Relaxed structures from a DFT study of PH3 adsorbed on bare Mo(110)

They can include metastable forms and reference structures, such as a clean host or a free molecule. Learned potentials proposed many of the starting structures, and made any amorphous part.

A slab (H3Mo64P), relaxed in r2SCAN+rVV10 with the first 32 atoms held:
68
Lattice="10.8912 0 0 -3.6304 10.2683 0 0 0 24" pbc="T T F"
Mo 0.908 1.284 5
Mo 3.63 1.284 5
Mo 6.353 1.284 5
Mo 9.076 1.284 5
Mo 0 3.851 5
Mo 2.723 3.851 5
Mo 5.446 3.851 5
Mo 8.168 3.851 5
Mo -0.908 6.418 5
Mo 1.815 6.418 5
Mo 4.538 6.418 5
Mo 7.261 6.418 5
Mo -1.815 8.985 5
Mo 0.908 8.985 5
Mo 3.63 8.985 5
Mo 6.353 8.985 5
Mo 0 0 7.223
Mo 2.723 0 7.223
Mo 5.446 0 7.223
Mo 8.168 0 7.223
Mo -0.908 2.567 7.223
Mo 1.815 2.567 7.223
Mo 4.538 2.567 7.223
Mo 7.261 2.567 7.223
Mo -1.815 5.134 7.223
Mo 0.908 5.134 7.223
Mo 3.63 5.134 7.223
Mo 6.353 5.134 7.223
Mo -2.723 7.701 7.223
Mo 0 7.701 7.223
Mo 2.723 7.701 7.223
Mo 5.446 7.701 7.223
Mo 3.627 1.284 9.443
Mo 9.082 1.279 9.447
Mo -0.027 3.814 9.411
Mo 1.825 6.41 9.438
Mo 7.259 6.42 9.443
Mo 3.656 9.022 9.411
Mo 0.916 1.27 9.454
Mo 6.347 1.293 9.458
Mo 2.717 3.854 9.467
Mo 5.424 3.866 9.461
Mo 8.157 3.853 9.458
Mo -0.903 6.411 9.47
Mo 4.533 6.422 9.467
Mo -1.798 8.972 9.463
Mo 0.915 8.982 9.47
Mo 6.368 8.981 9.454
Mo 0.001 -0.001 11.593
Mo 5.419 0.039 11.596
Mo 8.205 0.002 11.58
Mo 1.847 2.535 11.58
Mo 9.993 2.532 11.58
Mo 4.522 2.583 11.593
Mo 7.238 2.583 11.58
Mo 0.862 5.053 11.619
Mo 6.333 5.144 11.593
Mo 9.03 5.146 11.596
Mo -2.687 7.678 11.594
Mo 5.486 7.682 11.58
Mo 2.784 7.77 11.619
Mo -0.874 10.243 11.594
Mo 3.61 5.149 11.709
Mo 0.019 7.687 11.671
H -0.558 4.192 12.684
H 3.123 9.396 12.683
P 1.898 6.358 13.311
H 1.808 6.422 14.725

A slab (H3Mo64P), relaxed in r2SCAN+rVV10 with the first 32 atoms held:
68
Lattice="10.8912 0 0 -3.6304 10.2683 0 0 0 24" pbc="T T F"
Mo 0.908 1.284 5
Mo 3.63 1.284 5
Mo 6.353 1.284 5
Mo 9.076 1.284 5
Mo 0 3.851 5
Mo 2.723 3.851 5
Mo 5.446 3.851 5
Mo 8.168 3.851 5
Mo -0.908 6.418 5
Mo 1.815 6.418 5
Mo 4.538 6.418 5
Mo 7.261 6.418 5
Mo -1.815 8.985 5
Mo 0.908 8.985 5
Mo 3.63 8.985 5
Mo 6.353 8.985 5
Mo 0 0 7.223
Mo 2.723 0 7.223
Mo 5.446 0 7.223
Mo 8.168 0 7.223
Mo -0.908 2.567 7.223
Mo 1.815 2.567 7.223
Mo 4.538 2.567 7.223
Mo 7.261 2.567 7.223
Mo -1.815 5.134 7.223
Mo 0.908 5.134 7.223
Mo 3.63 5.134 7.223
Mo 6.353 5.134 7.223
Mo -2.723 7.701 7.223
Mo 0 7.701 7.223
Mo 2.723 7.701 7.223
Mo 5.446 7.701 7.223
Mo 3.605 1.247 9.412
Mo 0.002 3.848 9.443
Mo 5.436 3.857 9.437
Mo 7.287 6.454 9.412
Mo -1.822 8.989 9.447
Mo 3.634 8.983 9.443
Mo 0.893 1.287 9.454
Mo 6.346 1.285 9.469
Mo 9.059 1.296 9.463
Mo 2.728 3.846 9.467
Mo 8.164 3.857 9.469
Mo -0.896 6.415 9.458
Mo 1.836 6.403 9.461
Mo 4.544 6.414 9.467
Mo 0.914 8.975 9.458
Mo 6.345 8.998 9.454
Mo 8.134 0.026 11.594
Mo 10.89 0.001 11.593
Mo 4.479 2.499 11.619
Mo 1.774 2.588 11.58
Mo 9.947 2.59 11.594
Mo -1.771 5.122 11.595
Mo 0.928 5.124 11.593
Mo 6.397 5.213 11.619
Mo -2.732 7.736 11.58
Mo 0.023 7.685 11.58
Mo 2.739 7.685 11.593
Mo 5.412 7.733 11.58
Mo 1.841 10.23 11.595
Mo -0.943 10.265 11.58
Mo 7.242 2.58 11.673
Mo 3.651 5.119 11.709
H 4.14 0.871 12.683
H 7.819 6.074 12.683
P 5.362 3.909 13.314
H 5.451 3.847 14.729

A slab (H3Mo64P), relaxed in r2SCAN+rVV10 with the first 32 atoms held:
68
Lattice="10.8912 0 0 -3.6304 10.2683 0 0 0 24" pbc="T T F"
Mo 0.908 1.284 5
Mo 3.63 1.284 5
Mo 6.353 1.284 5
Mo 9.076 1.284 5
Mo 0 3.851 5
Mo 2.723 3.851 5
Mo 5.446 3.851 5
Mo 8.168 3.851 5
Mo -0.908 6.418 5
Mo 1.815 6.418 5
Mo 4.538 6.418 5
Mo 7.261 6.418 5
Mo -1.815 8.985 5
Mo 0.908 8.985 5
Mo 3.63 8.985 5
Mo 6.353 8.985 5
Mo 0 0 7.223
Mo 2.723 0 7.223
Mo 5.446 0 7.223
Mo 8.168 0 7.223
Mo -0.908 2.567 7.223
Mo 1.815 2.567 7.223
Mo 4.538 2.567 7.223
Mo 7.261 2.567 7.223
Mo -1.815 5.134 7.223
Mo 0.908 5.134 7.223
Mo 3.63 5.134 7.223
Mo 6.353 5.134 7.223
Mo -2.723 7.701 7.223
Mo 0 7.701 7.223
Mo 2.723 7.701 7.223
Mo 5.446 7.701 7.223
Mo 3.632 1.265 9.44
Mo 6.353 1.281 9.442
Mo 2.71 3.818 9.421
Mo -0.905 6.415 9.442
Mo 6.378 9.015 9.413
Mo 0.909 1.29 9.453
Mo 9.07 1.293 9.453
Mo -0.007 3.853 9.456
Mo 5.437 3.855 9.466
Mo 8.158 3.858 9.459
Mo 1.818 6.408 9.465
Mo 4.521 6.421 9.458
Mo 7.257 6.422 9.474
Mo -1.81 8.979 9.455
Mo 0.921 8.972 9.453
Mo 3.637 8.983 9.464
Mo 5.456 0.002 11.597
Mo 8.143 0.024 11.579
Mo 10.881 0.02 11.584
Mo 4.55 2.531 11.595
Mo -0.904 2.557 11.594
Mo 1.801 2.573 11.565
Mo 7.267 2.578 11.585
Mo 0.903 5.132 11.583
Mo 3.602 5.087 11.641
Mo 9.056 5.147 11.596
Mo -2.685 7.679 11.599
Mo 0.007 7.692 11.592
Mo 5.494 7.782 11.639
Mo -0.882 10.26 11.572
Mo 6.379 5.128 11.668
Mo 2.686 7.726 11.691
H 4.838 4.08 12.698
H 6.932 8.615 12.712
P 4.237 6.686 13.331
H 4.371 6.539 14.734

A slab (H3Mo64P), relaxed in r2SCAN+rVV10 with the first 32 atoms held:
68
Lattice="10.8912 0 0 -3.6304 10.2683 0 0 0 24" pbc="T T F"
Mo 0.908 1.284 5
Mo 3.63 1.284 5
Mo 6.353 1.284 5
Mo 9.076 1.284 5
Mo 0 3.851 5
Mo 2.723 3.851 5
Mo 5.446 3.851 5
Mo 8.168 3.851 5
Mo -0.908 6.418 5
Mo 1.815 6.418 5
Mo 4.538 6.418 5
Mo 7.261 6.418 5
Mo -1.815 8.985 5
Mo 0.908 8.985 5
Mo 3.63 8.985 5
Mo 6.353 8.985 5
Mo 0 0 7.223
Mo 2.723 0 7.223
Mo 5.446 0 7.223
Mo 8.168 0 7.223
Mo -0.908 2.567 7.223
Mo 1.815 2.567 7.223
Mo 4.538 2.567 7.223
Mo 7.261 2.567 7.223
Mo -1.815 5.134 7.223
Mo 0.908 5.134 7.223
Mo 3.63 5.134 7.223
Mo 6.353 5.134 7.223
Mo -2.723 7.701 7.223
Mo 0 7.701 7.223
Mo 2.723 7.701 7.223
Mo 5.446 7.701 7.223
Mo 3.63 1.26 9.435
Mo 0 3.854 9.447
Mo -0.904 6.416 9.448
Mo 1.815 6.418 9.447
Mo 7.284 6.425 9.434
Mo 0.908 8.972 9.441
Mo 3.623 8.982 9.443
Mo 0.906 1.285 9.459
Mo 6.345 1.286 9.464
Mo 9.076 1.281 9.45
Mo 2.726 3.831 9.454
Mo 5.435 3.851 9.471
Mo 8.166 3.854 9.466
Mo 4.554 6.421 9.463
Mo -1.809 8.986 9.452
Mo 6.351 8.986 9.461
Mo 2.719 0.006 11.572
Mo 7.323 2.542 11.622
Mo 1.81 2.564 11.581
Mo 9.974 2.556 11.6
Mo -1.784 5.105 11.586
Mo 0.902 5.136 11.592
Mo 3.562 5.191 11.63
Mo -2.698 7.674 11.598
Mo 0.005 7.706 11.578
Mo 2.724 7.718 11.598
Mo 5.43 7.726 11.588
Mo 1.83 10.249 11.599
Mo -3.63 10.265 11.59
Mo 4.565 10.262 11.585
Mo 4.519 2.556 11.66
Mo 6.4 5.154 11.663
H 5.838 1.573 12.67
H 6.731 6.834 12.701
P 4.992 4.175 13.413
H 3.753 5.174 13.517

A slab (H3Mo64P), relaxed in r2SCAN+rVV10 with the first 32 atoms held:
68
Lattice="10.8912 0 0 -3.6304 10.2683 0 0 0 24" pbc="T T F"
Mo 0.908 1.284 5
Mo 3.63 1.284 5
Mo 6.353 1.284 5
Mo 9.076 1.284 5
Mo 0 3.851 5
Mo 2.723 3.851 5
Mo 5.446 3.851 5
Mo 8.168 3.851 5
Mo -0.908 6.418 5
Mo 1.815 6.418 5
Mo 4.538 6.418 5
Mo 7.261 6.418 5
Mo -1.815 8.985 5
Mo 0.908 8.985 5
Mo 3.63 8.985 5
Mo 6.353 8.985 5
Mo 0 0 7.223
Mo 2.723 0 7.223
Mo 5.446 0 7.223
Mo 8.168 0 7.223
Mo -0.908 2.567 7.223
Mo 1.815 2.567 7.223
Mo 4.538 2.567 7.223
Mo 7.261 2.567 7.223
Mo -1.815 5.134 7.223
Mo 0.908 5.134 7.223
Mo 3.63 5.134 7.223
Mo 6.353 5.134 7.223
Mo -2.723 7.701 7.223
Mo 0 7.701 7.223
Mo 2.723 7.701 7.223
Mo 5.446 7.701 7.223
Mo 0.909 1.283 9.449
Mo 2.723 3.849 9.45
Mo -0.906 6.42 9.449
Mo 4.537 6.418 9.449
Mo 6.352 8.985 9.449
Mo 3.632 1.282 9.457
Mo 6.355 1.286 9.458
Mo 9.079 1.283 9.457
Mo 8.167 3.848 9.45
Mo -0.01 3.857 9.46
Mo 5.444 3.854 9.457
Mo 1.817 6.414 9.455
Mo 7.27 6.41 9.461
Mo -1.819 8.986 9.456
Mo 0.905 8.981 9.459
Mo 3.629 8.986 9.457
Mo 0 -0.001 11.59
Mo 2.723 0.004 11.59
Mo 5.445 -0.001 11.597
Mo -0.897 2.547 11.578
Mo 7.249 2.549 11.573
Mo 1.816 2.566 11.586
Mo 4.535 2.563 11.59
Mo 0.929 5.131 11.578
Mo 3.629 5.134 11.59
Mo 6.329 5.138 11.579
Mo 0.01 7.715 11.573
Mo 2.727 7.703 11.59
Mo 5.443 7.703 11.585
Mo 8.158 7.72 11.578
Mo 4.536 10.264 11.59
Mo -1.81 5.136 11.666
H 8.13 5.731 13.449
H -0.993 4.493 13.516
P 8.921 5.026 14.517
H -1.177 6.183 14.772

A slab (H3Mo64P), relaxed in r2SCAN+rVV10 with the first 32 atoms held:
68
Lattice="10.8912 0 0 -3.6304 10.2683 0 0 0 24" pbc="T T F"
Mo 0.908 1.284 5
Mo 3.63 1.284 5
Mo 6.353 1.284 5
Mo 9.076 1.284 5
Mo 0 3.851 5
Mo 2.723 3.851 5
Mo 5.446 3.851 5
Mo 8.168 3.851 5
Mo -0.908 6.418 5
Mo 1.815 6.418 5
Mo 4.538 6.418 5
Mo 7.261 6.418 5
Mo -1.815 8.985 5
Mo 0.908 8.985 5
Mo 3.63 8.985 5
Mo 6.353 8.985 5
Mo 0 0 7.223
Mo 2.723 0 7.223
Mo 5.446 0 7.223
Mo 8.168 0 7.223
Mo -0.908 2.567 7.223
Mo 1.815 2.567 7.223
Mo 4.538 2.567 7.223
Mo 7.261 2.567 7.223
Mo -1.815 5.134 7.223
Mo 0.908 5.134 7.223
Mo 3.63 5.134 7.223
Mo 6.353 5.134 7.223
Mo -2.723 7.701 7.223
Mo 0 7.701 7.223
Mo 2.723 7.701 7.223
Mo 5.446 7.701 7.223
Mo 3.632 1.265 9.435
Mo -0.005 3.853 9.439
Mo -0.897 6.42 9.44
Mo 1.818 6.415 9.447
Mo 7.279 6.422 9.435
Mo 0.909 8.974 9.44
Mo 3.626 8.989 9.439
Mo 0.906 1.285 9.455
Mo 6.347 1.284 9.469
Mo 9.076 1.284 9.455
Mo 2.725 3.839 9.458
Mo 5.437 3.857 9.48
Mo 8.166 3.856 9.469
Mo 4.549 6.419 9.458
Mo -1.816 8.985 9.454
Mo 6.351 8.985 9.455
Mo 2.715 0.007 11.581
Mo 7.324 2.522 11.65
Mo -0.896 2.553 11.58
Mo 1.818 2.562 11.577
Mo -1.792 5.13 11.601
Mo 0.898 5.132 11.605
Mo -0.023 7.718 11.565
Mo 2.721 7.711 11.605
Mo 5.452 7.699 11.577
Mo 8.159 7.707 11.581
Mo 1.826 10.247 11.601
Mo -3.614 10.256 11.597
Mo 4.556 10.262 11.58
Mo 4.5 2.526 11.661
Mo 3.601 5.155 11.663
Mo 6.38 5.185 11.661
H 5.792 1.522 12.7
H 7.757 4.302 12.702
H 2.289 6.083 12.737
P 5.019 4.153 13.371

A slab (H3Mo64P), relaxed in r2SCAN+rVV10 with the first 32 atoms held:
68
Lattice="10.8912 0 0 -3.6304 10.2683 0 0 0 24" pbc="T T F"
Mo 0.908 1.284 5
Mo 3.63 1.284 5
Mo 6.353 1.284 5
Mo 9.076 1.284 5
Mo 0 3.851 5
Mo 2.723 3.851 5
Mo 5.446 3.851 5
Mo 8.168 3.851 5
Mo -0.908 6.418 5
Mo 1.815 6.418 5
Mo 4.538 6.418 5
Mo 7.261 6.418 5
Mo -1.815 8.985 5
Mo 0.908 8.985 5
Mo 3.63 8.985 5
Mo 6.353 8.985 5
Mo 0 0 7.223
Mo 2.723 0 7.223
Mo 5.446 0 7.223
Mo 8.168 0 7.223
Mo -0.908 2.567 7.223
Mo 1.815 2.567 7.223
Mo 4.538 2.567 7.223
Mo 7.261 2.567 7.223
Mo -1.815 5.134 7.223
Mo 0.908 5.134 7.223
Mo 3.63 5.134 7.223
Mo 6.353 5.134 7.223
Mo -2.723 7.701 7.223
Mo 0 7.701 7.223
Mo 2.723 7.701 7.223
Mo 5.446 7.701 7.223
Mo 0.892 1.265 9.441
Mo 9.058 1.278 9.436
Mo 8.169 3.85 9.447
Mo 4.561 6.448 9.416
Mo -1.815 8.965 9.434
Mo 0.902 8.987 9.445
Mo 6.362 8.99 9.446
Mo 3.617 1.289 9.47
Mo 6.333 1.293 9.459
Mo 0.01 3.839 9.471
Mo 2.721 3.839 9.464
Mo 5.442 3.855 9.459
Mo -0.892 6.404 9.461
Mo 1.821 6.418 9.463
Mo 7.272 6.411 9.453
Mo 3.62 8.992 9.457
Mo 5.455 0.006 11.586
Mo 8.16 0.022 11.574
Mo 9.944 2.544 11.591
Mo 7.236 2.58 11.588
Mo -1.813 5.147 11.586
Mo 6.396 5.118 11.58
Mo 3.713 5.228 11.611
Mo -2.719 7.702 11.584
Mo 0.03 7.677 11.592
Mo 2.702 7.748 11.59
Mo 5.478 7.703 11.591
Mo -0.915 10.219 11.585
Mo 7.258 10.259 11.572
Mo 1.781 2.518 11.679
Mo 4.513 2.614 11.707
Mo 0.946 5.129 11.692
H 3.206 1.431 12.646
H 0.316 3.472 12.649
H 4.022 6.889 12.706
P 2.822 3.939 13.363

A slab (H3Mo64P), relaxed in r2SCAN+rVV10 with the first 32 atoms held:
68
Lattice="10.8912 0 0 -3.6304 10.2683 0 0 0 24" pbc="T T F"
Mo 0.908 1.284 5
Mo 3.63 1.284 5
Mo 6.353 1.284 5
Mo 9.076 1.284 5
Mo 0 3.851 5
Mo 2.723 3.851 5
Mo 5.446 3.851 5
Mo 8.168 3.851 5
Mo -0.908 6.418 5
Mo 1.815 6.418 5
Mo 4.538 6.418 5
Mo 7.261 6.418 5
Mo -1.815 8.985 5
Mo 0.908 8.985 5
Mo 3.63 8.985 5
Mo 6.353 8.985 5
Mo 0 0 7.223
Mo 2.723 0 7.223
Mo 5.446 0 7.223
Mo 8.168 0 7.223
Mo -0.908 2.567 7.223
Mo 1.815 2.567 7.223
Mo 4.538 2.567 7.223
Mo 7.261 2.567 7.223
Mo -1.815 5.134 7.223
Mo 0.908 5.134 7.223
Mo 3.63 5.134 7.223
Mo 6.353 5.134 7.223
Mo -2.723 7.701 7.223
Mo 0 7.701 7.223
Mo 2.723 7.701 7.223
Mo 5.446 7.701 7.223
Mo 6.36 1.28 9.439
Mo 2.698 3.82 9.423
Mo -0.026 3.853 9.447
Mo -0.912 6.418 9.441
Mo 6.379 9.022 9.407
Mo 0.903 1.281 9.45
Mo 3.643 1.271 9.45
Mo 9.072 1.293 9.454
Mo 5.431 3.86 9.477
Mo 8.147 3.865 9.46
Mo 1.825 6.405 9.48
Mo 4.546 6.417 9.453
Mo 7.255 6.422 9.464
Mo -1.805 8.985 9.453
Mo 0.926 8.972 9.455
Mo 3.635 8.978 9.467
Mo 0 0.009 11.56
Mo 8.174 0.026 11.585
Mo 1.794 2.537 11.568
Mo 4.576 2.513 11.594
Mo -0.907 2.595 11.581
Mo 7.235 2.588 11.589
Mo 0.848 5.183 11.619
Mo 9.054 5.156 11.592
Mo -2.708 7.711 11.583
Mo 0.028 7.703 11.585
Mo 5.507 7.788 11.579
Mo -0.886 10.263 11.58
Mo 1.838 10.257 11.587
Mo 3.487 5.002 11.726
Mo 6.328 5.153 11.688
Mo 2.769 7.708 11.672
H 3.318 3.312 12.75
H 2.134 5.078 12.988
P 4.645 6.394 13.286
H 4.568 6.408 14.7

A slab (H3Mo64P), relaxed in rev-vdW-DF2 with the first 32 atoms held:
68
Lattice="10.9054 0 0 -3.6351 10.2817 0 0 0 24.0312" pbc="T T F"
Mo 0.909 1.286 5.007
Mo 3.635 1.286 5.007
Mo 6.361 1.286 5.007
Mo 9.088 1.286 5.007
Mo 0 3.856 5.007
Mo 2.727 3.856 5.007
Mo 5.453 3.856 5.007
Mo 8.179 3.856 5.007
Mo -0.909 6.426 5.007
Mo 1.817 6.426 5.007
Mo 4.544 6.426 5.007
Mo 7.27 6.426 5.007
Mo -1.817 8.997 5.007
Mo 0.909 8.997 5.007
Mo 3.635 8.997 5.007
Mo 6.361 8.997 5.007
Mo 0 0 7.232
Mo 2.727 0 7.232
Mo 5.453 0 7.232
Mo 8.179 0 7.232
Mo -0.909 2.57 7.232
Mo 1.817 2.57 7.232
Mo 4.544 2.57 7.232
Mo 7.27 2.57 7.232
Mo -1.817 5.141 7.232
Mo 0.909 5.141 7.232
Mo 3.635 5.141 7.232
Mo 6.361 5.141 7.232
Mo -2.727 7.711 7.232
Mo 0 7.711 7.232
Mo 2.727 7.711 7.232
Mo 5.453 7.711 7.232
Mo 0.91 1.285 9.459
Mo 3.637 1.284 9.467
Mo 6.364 1.288 9.467
Mo 9.091 1.284 9.467
Mo -0.01 3.863 9.472
Mo 2.727 3.854 9.46
Mo 5.45 3.858 9.467
Mo 8.178 3.854 9.461
Mo -0.908 6.428 9.46
Mo 1.821 6.423 9.466
Mo 4.543 6.427 9.46
Mo 7.281 6.418 9.472
Mo -1.821 8.998 9.466
Mo 0.906 8.993 9.468
Mo 3.633 8.998 9.467
Mo 6.361 8.996 9.46
Mo 2.727 0.005 11.602
Mo 5.453 0.001 11.609
Mo -0.899 2.549 11.589
Mo 1.82 2.569 11.598
Mo 4.541 2.567 11.603
Mo 7.259 2.555 11.589
Mo 0.931 5.139 11.589
Mo 3.635 5.141 11.604
Mo 6.339 5.142 11.589
Mo -2.734 7.731 11.59
Mo 0.01 7.726 11.588
Mo 2.731 7.714 11.602
Mo 5.451 7.712 11.599
Mo -3.635 10.28 11.604
Mo 4.542 10.278 11.603
Mo -1.815 5.147 11.679
H -0.94 4.464 13.494
H 8.2 5.722 13.53
P 9.034 5.001 14.559
H -1.043 6.152 14.785

A slab (H3Mo64P), relaxed in vdW-DF2 with the first 32 atoms held:
68
Lattice="11.1831 0 0 -3.7277 10.5435 0 0 0 24.6432" pbc="T T F"
Mo 0.932 1.318 5.134
Mo 3.727 1.318 5.134
Mo 6.523 1.318 5.134
Mo 9.319 1.318 5.134
Mo 0 3.954 5.134
Mo 2.796 3.954 5.134
Mo 5.592 3.954 5.134
Mo 8.387 3.954 5.134
Mo -0.932 6.59 5.134
Mo 1.864 6.59 5.134
Mo 4.66 6.59 5.134
Mo 7.456 6.59 5.134
Mo -1.864 9.226 5.134
Mo 0.932 9.226 5.134
Mo 3.727 9.226 5.134
Mo 6.523 9.226 5.134
Mo 0 0 7.417
Mo 2.796 0 7.417
Mo 5.592 0 7.417
Mo 8.387 0 7.417
Mo -0.932 2.636 7.417
Mo 1.864 2.636 7.417
Mo 4.66 2.636 7.417
Mo 7.456 2.636 7.417
Mo -1.864 5.272 7.417
Mo 0.932 5.272 7.417
Mo 3.727 5.272 7.417
Mo 6.523 5.272 7.417
Mo -2.796 7.907 7.417
Mo 0 7.907 7.417
Mo 2.796 7.907 7.417
Mo 5.592 7.907 7.417
Mo 0.933 1.317 9.707
Mo 3.729 1.317 9.71
Mo 6.526 1.321 9.712
Mo 9.32 1.317 9.711
Mo -0.003 3.956 9.711
Mo 2.797 3.953 9.707
Mo 5.59 3.954 9.709
Mo 8.388 3.956 9.713
Mo -0.934 6.588 9.713
Mo 1.865 6.588 9.711
Mo 4.659 6.591 9.708
Mo 7.459 6.587 9.711
Mo -1.865 9.227 9.709
Mo 0.93 9.223 9.712
Mo 3.727 9.226 9.711
Mo 6.522 9.226 9.708
Mo 2.796 0.002 11.898
Mo 5.592 0 11.901
Mo 1.866 2.634 11.896
Mo 4.658 2.635 11.898
Mo 7.45 2.63 11.893
Mo 10.254 2.624 11.886
Mo 0.944 5.273 11.886
Mo 3.73 5.272 11.9
Mo 6.513 5.27 11.889
Mo 9.315 5.276 11.933
Mo -2.798 7.918 11.889
Mo 0.005 7.915 11.893
Mo 2.798 7.91 11.899
Mo 5.59 7.908 11.898
Mo -3.727 10.542 11.899
Mo 4.658 10.541 11.899
H 9.072 5.456 14.375
H 9.748 3.713 15.317
H -0.234 5.406 15.301
P -1.574 5.088 15.664

A slab (H3Mo64P), relaxed in RPBE with the first 32 atoms held:
68
Lattice="10.9969 0 0 -3.6656 10.3679 0 0 0 24.2328" pbc="T T F"
Mo 0.917 1.297 5.049
Mo 3.665 1.297 5.049
Mo 6.415 1.297 5.049
Mo 9.164 1.297 5.049
Mo 0 3.888 5.049
Mo 2.749 3.888 5.049
Mo 5.499 3.888 5.049
Mo 8.247 3.888 5.049
Mo -0.917 6.48 5.049
Mo 1.833 6.48 5.049
Mo 4.582 6.48 5.049
Mo 7.331 6.48 5.049
Mo -1.833 9.072 5.049
Mo 0.917 9.072 5.049
Mo 3.665 9.072 5.049
Mo 6.415 9.072 5.049
Mo 0 0 7.293
Mo 2.749 0 7.293
Mo 5.499 0 7.293
Mo 8.247 0 7.293
Mo -0.917 2.592 7.293
Mo 1.833 2.592 7.293
Mo 4.582 2.592 7.293
Mo 7.331 2.592 7.293
Mo -1.833 5.184 7.293
Mo 0.917 5.184 7.293
Mo 3.665 5.184 7.293
Mo 6.415 5.184 7.293
Mo -2.749 7.776 7.293
Mo 0 7.776 7.293
Mo 2.749 7.776 7.293
Mo 5.499 7.776 7.293
Mo 0.918 1.296 9.543
Mo 3.667 1.295 9.549
Mo 6.417 1.299 9.55
Mo 9.166 1.295 9.549
Mo 2.749 3.887 9.543
Mo 5.497 3.89 9.549
Mo 8.248 3.888 9.548
Mo -0.916 6.48 9.548
Mo 1.835 6.478 9.548
Mo 4.581 6.481 9.543
Mo -1.835 9.073 9.548
Mo 3.664 9.073 9.55
Mo 6.414 9.072 9.543
Mo -0.011 3.895 9.556
Mo 7.342 6.472 9.556
Mo 0.914 9.068 9.551
Mo 0 -0.001 11.696
Mo 2.75 0.004 11.695
Mo 5.499 0 11.7
Mo -0.911 2.574 11.682
Mo 1.836 2.59 11.691
Mo 4.579 2.59 11.695
Mo 7.321 2.578 11.686
Mo 0.936 5.185 11.682
Mo 3.665 5.184 11.696
Mo 6.396 5.183 11.682
Mo -2.755 7.794 11.682
Mo 0.009 7.789 11.684
Mo 2.754 7.778 11.695
Mo 5.496 7.778 11.691
Mo 4.581 10.364 11.695
Mo -1.831 5.187 11.785
H -1.013 4.502 13.815
H 8.26 5.741 13.823
P 9.11 5.098 14.856
H -1.055 6.256 15.004

A slab (H3Mo64P), relaxed in rev-vdW-DF2 with the first 32 atoms held:
68
Lattice="10.9054 0 0 -3.6351 10.2817 0 0 0 24.0312" pbc="T T F"
Mo 0.909 1.286 5.007
Mo 3.635 1.286 5.007
Mo 6.361 1.286 5.007
Mo 9.088 1.286 5.007
Mo 0 3.856 5.007
Mo 2.727 3.856 5.007
Mo 5.453 3.856 5.007
Mo 8.179 3.856 5.007
Mo -0.909 6.426 5.007
Mo 1.817 6.426 5.007
Mo 4.544 6.426 5.007
Mo 7.27 6.426 5.007
Mo -1.817 8.997 5.007
Mo 0.909 8.997 5.007
Mo 3.635 8.997 5.007
Mo 6.361 8.997 5.007
Mo 0 0 7.232
Mo 2.727 0 7.232
Mo 5.453 0 7.232
Mo 8.179 0 7.232
Mo -0.909 2.57 7.232
Mo 1.817 2.57 7.232
Mo 4.544 2.57 7.232
Mo 7.27 2.57 7.232
Mo -1.817 5.141 7.232
Mo 0.909 5.141 7.232
Mo 3.635 5.141 7.232
Mo 6.361 5.141 7.232
Mo -2.727 7.711 7.232
Mo 0 7.711 7.232
Mo 2.727 7.711 7.232
Mo 5.453 7.711 7.232
Mo 3.62 1.26 9.433
Mo -0.007 3.853 9.445
Mo 7.286 6.452 9.433
Mo 0.899 1.29 9.47
Mo 6.354 1.288 9.476
Mo 9.073 1.297 9.473
Mo 2.73 3.851 9.482
Mo 5.455 3.855 9.452
Mo 8.176 3.862 9.479
Mo -0.901 6.422 9.47
Mo 1.832 6.414 9.475
Mo 4.549 6.42 9.478
Mo -1.818 8.996 9.45
Mo 0.913 8.99 9.465
Mo 3.633 9.005 9.452
Mo 6.356 9.005 9.466
Mo 8.152 0.016 11.601
Mo 10.885 0.001 11.599
Mo 4.507 2.505 11.636
Mo 1.776 2.58 11.599
Mo 9.969 2.594 11.599
Mo -1.764 5.138 11.604
Mo 0.932 5.133 11.627
Mo 6.396 5.211 11.637
Mo -0.017 7.737 11.596
Mo 2.732 7.691 11.627
Mo 5.428 7.735 11.59
Mo 8.164 7.736 11.607
Mo 1.844 10.242 11.599
Mo -0.905 10.259 11.604
Mo 7.245 2.58 11.683
Mo 3.69 5.111 11.701
H 3.046 1.619 12.714
H 7.867 6.088 12.721
H 2.356 6.051 12.758
P 5.472 3.842 13.359

A slab (H3Mo64P), relaxed in vdW-DF2 with the first 32 atoms held:
68
Lattice="11.1831 0 0 -3.7277 10.5435 0 0 0 24.6432" pbc="T T F"
Mo 0.932 1.318 5.134
Mo 3.727 1.318 5.134
Mo 6.523 1.318 5.134
Mo 9.319 1.318 5.134
Mo 0 3.954 5.134
Mo 2.796 3.954 5.134
Mo 5.592 3.954 5.134
Mo 8.387 3.954 5.134
Mo -0.932 6.59 5.134
Mo 1.864 6.59 5.134
Mo 4.66 6.59 5.134
Mo 7.456 6.59 5.134
Mo -1.864 9.226 5.134
Mo 0.932 9.226 5.134
Mo 3.727 9.226 5.134
Mo 6.523 9.226 5.134
Mo 0 0 7.417
Mo 2.796 0 7.417
Mo 5.592 0 7.417
Mo 8.387 0 7.417
Mo -0.932 2.636 7.417
Mo 1.864 2.636 7.417
Mo 4.66 2.636 7.417
Mo 7.456 2.636 7.417
Mo -1.864 5.272 7.417
Mo 0.932 5.272 7.417
Mo 3.727 5.272 7.417
Mo 6.523 5.272 7.417
Mo -2.796 7.907 7.417
Mo 0 7.907 7.417
Mo 2.796 7.907 7.417
Mo 5.592 7.907 7.417
Mo 0.922 1.323 9.716
Mo 3.711 1.292 9.676
Mo 6.513 1.322 9.722
Mo 9.304 1.331 9.716
Mo 2.801 3.947 9.729
Mo -0.007 3.952 9.686
Mo 5.595 3.953 9.703
Mo 8.382 3.964 9.724
Mo -0.924 6.585 9.716
Mo 1.879 6.577 9.722
Mo 4.667 6.582 9.725
Mo 7.472 6.616 9.676
Mo -1.866 9.226 9.694
Mo 0.936 9.219 9.71
Mo 3.725 9.235 9.694
Mo 6.518 9.235 9.711
Mo 8.358 0.02 11.9
Mo 1.816 2.651 11.894
Mo 10.219 2.663 11.895
Mo -1.8 5.264 11.899
Mo 0.953 5.259 11.926
Mo 2.801 7.887 11.928
Mo 5.561 7.932 11.882
Mo 8.368 7.935 11.907
Mo -0.029 7.951 11.89
Mo -0.925 10.517 11.904
Mo 1.897 10.501 11.891
Mo 7.436 10.536 11.893
Mo 4.623 2.579 11.954
Mo 7.437 2.636 11.976
Mo 3.784 5.245 11.996
Mo 6.549 5.34 11.953
H 3.098 1.666 13.005
H 8.093 6.236 13.01
H 2.427 6.196 13.052
P 5.623 3.931 13.703
